Relaxed structures: amorphous Si0.8B0.2O1.38N0.35 on GaN

The learned potential PET-MAD made the insulator by melting and quenching. DFT then relaxed each cell, the stacks only partly.

A periodic stack with two interfaces, and hydrogen caps where the channel is cut (B9Ga120H18N137O69Si36), relaxed in r2SCAN:
389
Lattice="9.5674 5.5237 0 -9.5674 5.5237 0 0 0 46.6155" pbc="T T T"
Ga 1.501 2.862 -0.005
Ga 0.056 5.366 0.035
Ga 3.198 5.541 0.043
Ga 6.361 5.53 0.05
Ga -1.571 8.228 0.03
Ga -1.677 2.783 0.105
Ga 1.588 8.294 0.077
Ga -4.783 2.779 0.227
N 3.115 1.879 0.541
N -0.046 1.843 0.593
N 4.771 4.615 0.637
N -1.608 4.654 0.63
N 0.029 7.289 0.572
N -3.18 7.365 0.596
N -1.593 10.082 0.585
N 1.558 10.142 0.572
N -4.764 4.634 0.66
N 3.153 7.393 0.702
N 1.654 4.629 0.75
N 6.341 7.332 0.804
Ga 3.183 1.854 2.544
Ga -0.002 1.838 2.578
Ga -7.977 4.615 2.571
Ga -4.772 4.62 2.605
Ga -1.607 4.621 2.589
Ga 4.782 4.598 2.584
Ga 0.001 7.35 2.594
Ga -3.195 7.363 2.559
Ga 3.183 7.361 2.641
Ga -1.595 10.123 2.578
Ga 1.606 4.605 2.656
Ga 6.376 7.356 2.681
N 0 0 3.237
N -4.784 2.762 3.237
N -1.595 2.762 3.237
N 1.595 2.762 3.237
N 4.784 2.762 3.237
N -6.378 5.524 3.237
N -3.189 5.524 3.237
N 0 5.524 3.237
N 3.189 5.524 3.237
N 6.378 5.524 3.237
N -1.595 8.286 3.237
N 1.595 8.286 3.237
Ga 0 0 5.194
Ga -4.784 2.762 5.194
Ga -1.595 2.762 5.194
Ga 1.595 2.762 5.194
Ga 4.784 2.762 5.194
Ga -6.378 5.524 5.194
Ga -3.189 5.524 5.194
Ga 0 5.524 5.194
Ga 3.189 5.524 5.194
Ga 6.378 5.524 5.194
Ga -1.595 8.286 5.194
Ga 1.595 8.286 5.194
N -3.189 1.841 5.834
N 0 1.841 5.834
N 3.189 1.841 5.834
N -7.973 4.603 5.834
N -4.784 4.603 5.834
N -1.595 4.603 5.834
N 1.595 4.603 5.834
N 4.784 4.603 5.834
N 7.973 4.603 5.834
N -3.189 7.365 5.834
N 0 7.365 5.834
N 3.189 7.365 5.834
Ga -3.189 1.841 7.792
Ga 0 1.841 7.792
Ga 3.189 1.841 7.792
Ga -7.973 4.603 7.792
Ga -4.784 4.603 7.792
Ga -1.595 4.603 7.792
Ga 1.595 4.603 7.792
Ga 4.784 4.603 7.792
Ga 7.973 4.603 7.792
Ga -3.189 7.365 7.792
Ga 0 7.365 7.792
Ga 3.189 7.365 7.792
N 0 0 8.432
N -4.784 2.762 8.432
N -1.595 2.762 8.432
N 1.595 2.762 8.432
N 4.784 2.762 8.432
N -6.378 5.524 8.432
N -3.189 5.524 8.432
N 0 5.524 8.432
N 3.189 5.524 8.432
N 6.378 5.524 8.432
N -1.595 8.286 8.432
N 1.595 8.286 8.432
Ga 0 0 10.389
Ga -4.784 2.762 10.389
Ga -1.595 2.762 10.389
Ga 1.595 2.762 10.389
Ga 4.784 2.762 10.389
Ga -6.378 5.524 10.389
Ga -3.189 5.524 10.389
Ga 0 5.524 10.389
Ga 3.189 5.524 10.389
Ga 6.378 5.524 10.389
Ga -1.595 8.286 10.389
Ga 1.595 8.286 10.389
N -3.189 1.841 11.029
N 0 1.841 11.029
N 3.189 1.841 11.029
N -7.973 4.603 11.029
N -4.784 4.603 11.029
N -1.595 4.603 11.029
N 1.595 4.603 11.029
N 4.784 4.603 11.029
N 7.973 4.603 11.029
N -3.189 7.365 11.029
N 0 7.365 11.029
N 3.189 7.365 11.029
H -3.189 1.841 12.049
H 0 1.841 12.049
H 3.189 1.841 12.049
H -7.973 4.603 12.049
H -1.595 4.603 12.049
H 4.784 4.603 12.049
H -3.189 7.365 12.049
H 0 7.365 12.049
H 3.189 7.365 12.049
H -3.189 1.841 16.009
H 0 1.841 16.009
H 3.189 1.841 16.009
H -7.973 4.603 16.009
H -1.595 4.603 16.009
H 4.784 4.603 16.009
H -3.189 7.365 16.009
H 0 7.365 16.009
H 3.189 7.365 16.009
N -3.189 1.841 17.029
N 0 1.841 17.029
N 3.189 1.841 17.029
N -7.973 4.603 17.029
N -4.784 4.603 17.029
N -1.595 4.603 17.029
N 1.595 4.603 17.029
N 4.784 4.603 17.029
N 7.973 4.603 17.029
N -3.189 7.365 17.029
N 0 7.365 17.029
N 3.189 7.365 17.029
Ga 0 0 17.669
Ga -4.784 2.762 17.669
Ga -1.595 2.762 17.669
Ga 1.595 2.762 17.669
Ga 4.784 2.762 17.669
Ga -6.378 5.524 17.669
Ga -3.189 5.524 17.669
Ga 0 5.524 17.669
Ga 3.189 5.524 17.669
Ga 6.378 5.524 17.669
Ga -1.595 8.286 17.669
Ga 1.595 8.286 17.669
N 0 0 19.626
N -4.784 2.762 19.626
N -1.595 2.762 19.626
N 1.595 2.762 19.626
N 4.784 2.762 19.626
N -6.378 5.524 19.626
N -3.189 5.524 19.626
N 0 5.524 19.626
N 3.189 5.524 19.626
N 6.378 5.524 19.626
N -1.595 8.286 19.626
N 1.595 8.286 19.626
Ga -3.189 1.841 20.266
Ga 0 1.841 20.266
Ga 3.189 1.841 20.266
Ga -7.973 4.603 20.266
Ga -4.784 4.603 20.266
Ga -1.595 4.603 20.266
Ga 1.595 4.603 20.266
Ga 4.784 4.603 20.266
Ga 7.973 4.603 20.266
Ga -3.189 7.365 20.266
Ga 0 7.365 20.266
Ga 3.189 7.365 20.266
N -3.189 1.841 22.223
N 0 1.841 22.223
N 3.189 1.841 22.223
N -7.973 4.603 22.223
N -4.784 4.603 22.223
N -1.595 4.603 22.223
N 1.595 4.603 22.223
N 4.784 4.603 22.223
N 7.973 4.603 22.223
N -3.189 7.365 22.223
N 0 7.365 22.223
N 3.189 7.365 22.223
Ga 0 0 22.863
Ga -4.784 2.762 22.863
Ga -1.595 2.762 22.863
Ga 1.595 2.762 22.863
Ga 4.784 2.762 22.863
Ga -6.378 5.524 22.863
Ga -3.189 5.524 22.863
Ga 0 5.524 22.863
Ga 3.189 5.524 22.863
Ga 6.378 5.524 22.863
Ga -1.595 8.286 22.863
Ga 1.595 8.286 22.863
N 0 0 24.82
N -4.784 2.762 24.82
N -1.595 2.762 24.82
N 1.595 2.762 24.82
N 4.784 2.762 24.82
N -6.378 5.524 24.82
N -3.189 5.524 24.82
N 0 5.524 24.82
N 3.189 5.524 24.82
N 6.378 5.524 24.82
N -1.595 8.286 24.82
N 1.595 8.286 24.82
Ga 0.01 1.841 25.44
Ga -7.961 4.601 25.439
Ga -1.609 4.626 25.418
Ga -3.199 7.367 25.438
Ga -3.18 1.843 25.481
Ga 3.199 1.847 25.481
Ga -4.79 4.598 25.469
Ga 1.595 4.598 25.473
Ga 4.789 4.601 25.468
Ga 7.961 4.609 25.463
Ga 0.004 7.349 25.469
Ga 3.2 7.356 25.457
N -1.688 4.69 27.335
N 0.029 1.815 27.377
N -4.812 4.563 27.418
N 1.591 4.573 27.433
N 4.817 4.626 27.408
N 3.238 7.326 27.396
N -6.32 7.378 27.425
N -3.196 7.391 27.365
N 1.61 10.097 27.37
N -3.109 1.867 27.492
N 7.939 4.609 27.504
N 0.011 7.29 27.471
Ga -1.492 2.877 27.935
Ga 0.022 11.016 27.944
Ga 3.188 5.498 28.046
Ga -3.275 5.567 28.04
Ga -1.602 8.242 27.97
Ga 1.645 8.249 27.984
Ga 1.656 2.731 28.103
Ga 4.829 2.79 28.124
Ga -0.035 5.387 28.085
Ga -6.36 5.519 28.056
Ga 6.334 5.564 28.123
Ga 4.797 8.268 28.078
O -0.483 3.822 29.361
O 3.275 5.094 29.815
O -9.287 5.411 29.823
O -3.704 5.872 29.772
O 1.803 8.159 29.779
O -6.588 5.684 29.861
O 4.941 8.119 29.887
N 1.392 2.381 29.973
N 5.133 2.996 29.999
B 0.11 2.925 30.244
N 5.774 5.807 30.442
Si -7.906 6.306 30.473
O 0.159 6.595 30.528
B 0.799 7.848 30.587
Si 4.468 4.44 30.67
Si -3.791 7.118 30.789
B 5.221 7.244 30.83
B 6.903 5.46 31.199
O -0.689 2.451 31.255
O -2.229 7.361 31.26
Si -0.051 10.339 31.407
O 0.276 8.766 31.478
Si -1.018 6.374 31.674
O -1.507 4.832 31.76
N 7.955 5.12 31.835
O -8.379 5.767 31.953
O -4.611 6.758 32.163
O 5.094 7.532 32.167
N 4.154 4.334 32.293
Si -1.064 3.447 32.49
B 3.378 3.631 33.033
O -0.333 6.664 33.103
O 0.292 3.623 33.348
Si -3.944 2.933 33.399
O -4.472 4.463 33.401
N -2.237 2.834 33.489
Si -4.233 6.066 33.583
O 2.647 2.925 33.831
O -2.742 6.521 33.998
Si 1.133 2.838 34.474
Si -1.203 6.642 34.47
O 0.668 1.329 34.745
O -5.139 6.64 34.792
O 5.513 7.744 34.895
Si -2.41 2.145 35.084
O 7.771 6.178 35.261
O -0.778 7.948 35.27
O 0.344 9.968 35.327
O -0.941 5.36 35.364
B 0.366 8.626 35.586
Si -0.25 0.355 35.687
O 1.586 8.037 35.933
N 0.989 3.638 35.971
O -1.688 3.063 36.211
Si -5.069 7.353 36.236
O 3.123 2.651 36.446
Si -0.564 4.228 36.42
O -3.808 8.332 36.512
B 2.147 3.535 36.796
O -0.167 0.566 37.303
O 4.782 5.013 37.282
Si 2.375 8.449 37.316
O -6.056 4.08 37.395
O -4.879 6.287 37.413
O -0.128 8.58 37.749
Si 5.669 3.762 37.828
O 2.268 4.389 37.858
O -0.535 4.804 37.91
N 3.178 7.142 38.031
Si 3.426 5.461 38.11
N 1.086 9.27 38.153
Si -5.922 5.44 38.262
O -7.372 6.175 38.333
O -2.413 9.493 38.447
Si -8.8 5.44 38.461
O 5.927 7.496 38.468
O -1.909 6.914 38.782
Si -1.293 8.395 38.891
O 4.836 3.179 39.142
Si -1.436 5.389 39.122
O -2.756 4.482 39.227
Si 4.486 7.226 39.247
Si -3.009 2.918 39.696
N 4.007 5.614 39.738
O -5.466 5.297 39.792
O -9.393 5.482 39.983
O -0.59 8.618 40.334
Si 4.454 4.146 40.413
O -0.453 5.527 40.417
N -1.731 2.381 40.542
N -4.665 2.79 40.453
O 2.07 9.468 40.921
Si 0.442 9.718 40.988
Si -6.285 5.032 41.165
O 3.395 3.391 41.374
O 5.801 4.408 41.351
O -7.082 6.409 41.527
Si -0.122 5.739 41.965
Si -1.78 1.987 42.11
Si -4.795 2.899 42.112
B -3.179 9.016 42.056
Si 3.012 2.163 42.359
N -5.18 4.574 42.435
O 0.572 7.158 42.395
O 0.936 4.683 42.547
O 8.185 5.971 42.575
O 3.491 7.487 42.672
N -2.661 8.027 42.654
N 0.146 9.702 42.735
N -3.389 2.239 42.795
O -1.458 5.641 42.875
O -0.731 2.777 43.107
O -5.266 7.172 43.163
B 9.041 5.303 43.396
O 1.914 2.537 43.486
Si 0.602 3.481 43.573
Si 0.322 8.236 43.557
Si -2.261 6.803 43.669
Si -4.972 5.684 43.785
Si 3.134 7.263 44.205
Si 6.121 7.475 44.426
N -3.44 5.981 44.596
O -0.966 7.666 44.569
O 1.687 8.12 44.619
O 9.276 5.538 44.713
O -6.127 5.282 44.834
O 2.931 5.822 44.843
O 6.26 5.95 44.895
O 4.502 7.956 44.937
O -2.559 3.056 45.167
O 0.518 3.9 45.172
Ga 4.777 2.795 46.426
Ga -3.215 5.528 46.454
Ga 9.519 5.539 46.51
Ga -6.372 5.541 46.597

A periodic stack with two interfaces, and hydrogen caps where the channel is cut (B9Ga120H18N137O69Si36), relaxed in r2SCAN:
389
Lattice="9.5674 5.5237 0 -9.5674 5.5237 0 0 0 46.2125" pbc="T T T"
Ga 3.2 5.493 0.002
Ga 6.352 5.525 0.001
Ga 1.521 8.202 0.035
Ga -4.904 2.831 0.061
Ga 0.039 5.428 0.077
Ga -3.23 5.562 0.093
Ga -4.832 8.253 0.064
Ga -0.026 11.02 0.188
N -0.103 1.864 0.433
N -3.262 1.887 0.561
N -1.632 4.581 0.602
N -6.458 7.245 0.581
N -1.603 10.069 0.605
N 1.665 4.52 0.706
N -4.776 4.604 0.74
N 4.792 4.595 0.659
N -0.046 7.278 0.661
N 3.151 7.349 0.655
N -3.232 7.402 0.715
N 1.551 10.088 0.657
Ga -3.193 1.858 2.542
Ga -0.019 1.867 2.545
Ga -4.781 4.605 2.646
Ga -1.603 4.591 2.562
Ga 1.612 4.593 2.618
Ga 4.784 4.605 2.591
Ga -6.392 7.346 2.56
Ga -3.193 7.376 2.619
Ga -0.011 7.354 2.596
Ga 3.187 7.36 2.603
Ga -1.606 10.106 2.592
Ga 1.601 10.12 2.613
N 0 0 3.237
N -4.784 2.762 3.237
N -1.595 2.762 3.237
N 1.595 2.762 3.237
N 4.784 2.762 3.237
N -6.378 5.524 3.237
N -3.189 5.524 3.237
N 0 5.524 3.237
N 3.189 5.524 3.237
N 6.378 5.524 3.237
N -1.595 8.286 3.237
N 1.595 8.286 3.237
Ga 0 0 5.194
Ga -4.784 2.762 5.194
Ga -1.595 2.762 5.194
Ga 1.595 2.762 5.194
Ga 4.784 2.762 5.194
Ga -6.378 5.524 5.194
Ga -3.189 5.524 5.194
Ga 0 5.524 5.194
Ga 3.189 5.524 5.194
Ga 6.378 5.524 5.194
Ga -1.595 8.286 5.194
Ga 1.595 8.286 5.194
N -3.189 1.841 5.835
N 0 1.841 5.835
N 3.189 1.841 5.835
N -7.973 4.603 5.835
N -4.784 4.603 5.835
N -1.595 4.603 5.835
N 1.595 4.603 5.835
N 4.784 4.603 5.835
N 7.973 4.603 5.835
N -3.189 7.365 5.835
N 0 7.365 5.835
N 3.189 7.365 5.835
Ga -3.189 1.841 7.791
Ga 0 1.841 7.791
Ga 3.189 1.841 7.791
Ga -7.973 4.603 7.791
Ga -4.784 4.603 7.791
Ga -1.595 4.603 7.791
Ga 1.595 4.603 7.791
Ga 4.784 4.603 7.791
Ga 7.973 4.603 7.791
Ga -3.189 7.365 7.791
Ga 0 7.365 7.791
Ga 3.189 7.365 7.791
N 0 0 8.432
N -4.784 2.762 8.432
N -1.595 2.762 8.432
N 1.595 2.762 8.432
N 4.784 2.762 8.432
N -6.378 5.524 8.432
N -3.189 5.524 8.432
N 0 5.524 8.432
N 3.189 5.524 8.432
N 6.378 5.524 8.432
N -1.595 8.286 8.432
N 1.595 8.286 8.432
Ga 0 0 10.389
Ga -4.784 2.762 10.389
Ga -1.595 2.762 10.389
Ga 1.595 2.762 10.389
Ga 4.784 2.762 10.389
Ga -6.378 5.524 10.389
Ga -3.189 5.524 10.389
Ga 0 5.524 10.389
Ga 3.189 5.524 10.389
Ga 6.378 5.524 10.389
Ga -1.595 8.286 10.389
Ga 1.595 8.286 10.389
N -3.189 1.841 11.029
N 0 1.841 11.029
N 3.189 1.841 11.029
N -7.973 4.603 11.029
N -4.784 4.603 11.029
N -1.595 4.603 11.029
N 1.595 4.603 11.029
N 4.784 4.603 11.029
N 7.973 4.603 11.029
N -3.189 7.365 11.029
N 0 7.365 11.029
N 3.189 7.365 11.029
H -3.189 1.841 12.049
H 0 1.841 12.049
H 3.189 1.841 12.049
H -7.973 4.603 12.049
H -1.595 4.603 12.049
H 4.784 4.603 12.049
H -3.189 7.365 12.049
H 0 7.365 12.049
H 3.189 7.365 12.049
H -3.189 1.841 16.009
H 0 1.841 16.009
H 3.189 1.841 16.009
H -7.973 4.603 16.009
H -1.595 4.603 16.009
H 4.784 4.603 16.009
H -3.189 7.365 16.009
H 0 7.365 16.009
H 3.189 7.365 16.009
N -3.189 1.841 17.029
N 0 1.841 17.029
N 3.189 1.841 17.029
N -7.973 4.603 17.029
N -4.784 4.603 17.029
N -1.595 4.603 17.029
N 1.595 4.603 17.029
N 4.784 4.603 17.029
N 7.973 4.603 17.029
N -3.189 7.365 17.029
N 0 7.365 17.029
N 3.189 7.365 17.029
Ga 0 0 17.669
Ga -4.784 2.762 17.669
Ga -1.595 2.762 17.669
Ga 1.595 2.762 17.669
Ga 4.784 2.762 17.669
Ga -6.378 5.524 17.669
Ga -3.189 5.524 17.669
Ga 0 5.524 17.669
Ga 3.189 5.524 17.669
Ga 6.378 5.524 17.669
Ga -1.595 8.286 17.669
Ga 1.595 8.286 17.669
N 0 0 19.626
N -4.784 2.762 19.626
N -1.595 2.762 19.626
N 1.595 2.762 19.626
N 4.784 2.762 19.626
N -6.378 5.524 19.626
N -3.189 5.524 19.626
N 0 5.524 19.626
N 3.189 5.524 19.626
N 6.378 5.524 19.626
N -1.595 8.286 19.626
N 1.595 8.286 19.626
Ga -3.189 1.841 20.266
Ga 0 1.841 20.266
Ga 3.189 1.841 20.266
Ga -7.973 4.603 20.266
Ga -4.784 4.603 20.266
Ga -1.595 4.603 20.266
Ga 1.595 4.603 20.266
Ga 4.784 4.603 20.266
Ga 7.973 4.603 20.266
Ga -3.189 7.365 20.266
Ga 0 7.365 20.266
Ga 3.189 7.365 20.266
N -3.189 1.841 22.223
N 0 1.841 22.223
N 3.189 1.841 22.223
N -7.973 4.603 22.223
N -4.784 4.603 22.223
N -1.595 4.603 22.223
N 1.595 4.603 22.223
N 4.784 4.603 22.223
N 7.973 4.603 22.223
N -3.189 7.365 22.223
N 0 7.365 22.223
N 3.189 7.365 22.223
Ga 0 0 22.863
Ga -4.784 2.762 22.863
Ga -1.595 2.762 22.863
Ga 1.595 2.762 22.863
Ga 4.784 2.762 22.863
Ga -6.378 5.524 22.863
Ga -3.189 5.524 22.863
Ga 0 5.524 22.863
Ga 3.189 5.524 22.863
Ga 6.378 5.524 22.863
Ga -1.595 8.286 22.863
Ga 1.595 8.286 22.863
N 0 0 24.82
N -4.784 2.762 24.82
N -1.595 2.762 24.82
N 1.595 2.762 24.82
N 4.784 2.762 24.82
N -6.378 5.524 24.82
N -3.189 5.524 24.82
N 0 5.524 24.82
N 3.189 5.524 24.82
N 6.378 5.524 24.82
N -1.595 8.286 24.82
N 1.595 8.286 24.82
Ga 4.803 4.605 25.444
Ga 0.008 1.832 25.454
Ga 3.194 1.843 25.477
Ga -7.959 4.608 25.481
Ga -4.798 4.603 25.497
Ga -1.607 4.618 25.457
Ga 1.582 4.612 25.456
Ga -3.169 7.378 25.51
Ga -0.011 7.375 25.502
Ga 3.207 7.364 25.456
Ga 6.354 7.376 25.457
Ga -1.57 10.11 25.481
N -3.225 1.911 27.426
N 0.006 1.85 27.43
N 3.203 1.905 27.425
N -7.909 4.606 27.43
N -4.838 4.628 27.426
N -1.664 4.621 27.429
N 1.547 4.653 27.381
N 4.907 4.651 27.38
N 3.265 7.34 27.373
N -1.476 10.117 27.399
N -3.134 7.423 27.484
N -0.008 7.386 27.459
Ga -1.604 2.771 27.859
Ga 1.588 2.817 28.049
Ga 4.807 2.842 28.018
Ga 3.221 5.508 27.964
Ga 6.51 5.578 27.972
Ga 1.646 8.249 27.988
Ga -9.451 5.539 28.126
Ga -0.045 5.543 28.077
Ga -3.268 5.569 28.091
Ga -4.825 2.816 28.201
Ga -6.401 5.583 28.172
Ga -1.534 8.338 28.268
O 3.391 4.606 29.533
O 7.326 5.96 29.58
O 1.996 7.865 29.7
O 1.303 2.974 29.846
O -0.589 5.582 29.801
O -4.032 5.758 29.783
O -4.687 7.976 29.949
N -4.971 2.963 30.113
N -9.195 5.452 30.08
N -6.469 6.129 30.122
B -5.085 6.512 30.089
N -1.44 8.819 30.208
Si 8.335 5.005 30.393
O -2.392 3.943 30.607
Si 2.318 3.977 30.565
Si 3.042 8.312 30.826
Si -1.336 5.102 31.131
Si -7.798 5.488 31.091
Si -3.737 3.268 31.242
O 5.482 4.905 31.16
O 1.556 5.185 31.22
Si 4.832 3.432 31.29
Si -0.962 7.894 31.598
O 2.413 9.606 31.589
O 3.29 3.349 31.732
O -1.869 6.534 31.77
O 0.545 7.393 31.785
O 6.268 7.395 31.923
O 7.915 5.518 31.996
O 3.099 7.174 32.033
Si 1.697 6.4 32.245
Si 6.207 5.863 32.263
O -0.619 4.361 32.392
O -3.865 8.189 32.392
O -4.229 4.136 32.518
N -8.605 5.865 32.847
O -0.881 8.942 32.903
Si -0.504 10.495 33.168
O 1.324 3.002 33.538
Si 0.433 4.349 33.627
B -3.936 7.655 33.632
O 1.385 5.68 33.665
N 5.734 5.484 33.797
O -4.157 6.358 33.818
Si -4.139 4.736 34.001
Si 1.357 1.5 34.136
B 5.855 4.342 34.371
O 8.401 5.313 34.609
O -2.711 4.415 34.714
N -3.726 8.55 34.77
O -0.368 4.348 35.024
N -5.501 4.517 34.977
O -6.84 6.864 35.016
O 0.194 1.527 35.305
B -1.013 0.925 35.376
B -1.608 4.636 35.488
Si -5.75 5.986 35.856
B -3.614 7.93 36.085
O -2.004 1.414 36.179
O -4.443 2.69 36.414
Si -5.883 3.511 36.399
O -4.515 6.971 36.407
O -1.69 5.137 36.763
N 2.402 8.082 36.78
O -2.594 8.308 36.914
Si 6.233 7.278 37.047
N -6.024 5.081 37.293
O 5.562 5.839 37.42
O 0.716 6.053 37.807
Si 1.935 7.156 38.035
Si -0.752 5.434 38.065
O -2.854 2.583 38.365
O 4.142 3.845 38.429
Si -2.151 8.115 38.474
Si 4.508 5.415 38.58
O 3.148 6.241 38.668
Si -5.544 5.537 38.823
O -1.527 6.666 38.825
O 0.828 0.628 38.898
B 4.724 2.731 38.942
O -0.722 4.013 38.935
N -0.916 9.3 38.918
O -5.628 7.145 39.092
O -4.083 4.974 39.295
O -3.52 8.273 39.324
Si 8.963 5.442 39.359
Si -1.748 2.862 39.498
N 1.495 8.147 39.575
B 0.339 8.944 39.672
O -1.387 1.237 39.809
O 5.317 5.663 39.965
N -6.583 4.927 40.083
Si -7.974 5.786 40.307
N 4.483 8.274 40.57
Si 2.831 8.791 40.605
O 0.345 10.126 40.624
Si -4.017 4.105 40.664
N -2.448 3.493 40.956
Si 5.022 6.723 41.137
O 1.317 1.25 41.546
O -4.383 5.041 41.937
O 3.733 6.291 41.956
O 6.338 6.63 42.067
O 2.379 8.895 42.169
B -4.564 6.352 42.279
O -0.156 3.526 42.404
O -3.514 7.214 42.423
Si -1.804 3.792 42.548
O 2.997 3.856 42.483
O 1.321 5.841 42.538
O -5.838 6.783 42.544
Si 2.845 5.425 42.928
N -1.499 5.467 42.918
Si 0.819 1.047 43.081
Si 0.115 4.99 43.14
O -0.768 0.916 43.175
Si 3.284 2.569 43.382
Si 7.19 6.736 43.429
Si -2.514 6.653 43.6
Si 2.163 9.301 43.708
O -8.266 5.178 43.762
O 1.745 2.12 44.039
N -2.361 2.856 43.955
O 6.654 5.642 44.45
O 3.256 5.716 44.436
O -1.72 7.82 44.377
O 1.314 8.171 44.455
O 4.273 2.927 44.551
O -3.553 5.858 44.57
O -6.104 4.113 44.695
O 0.406 4.642 44.69
Ga -1.774 2.865 45.861
Ga 1.56 2.736 46.128
Ga -6.363 5.359 46.175
Ga -1.63 8.196 46.152
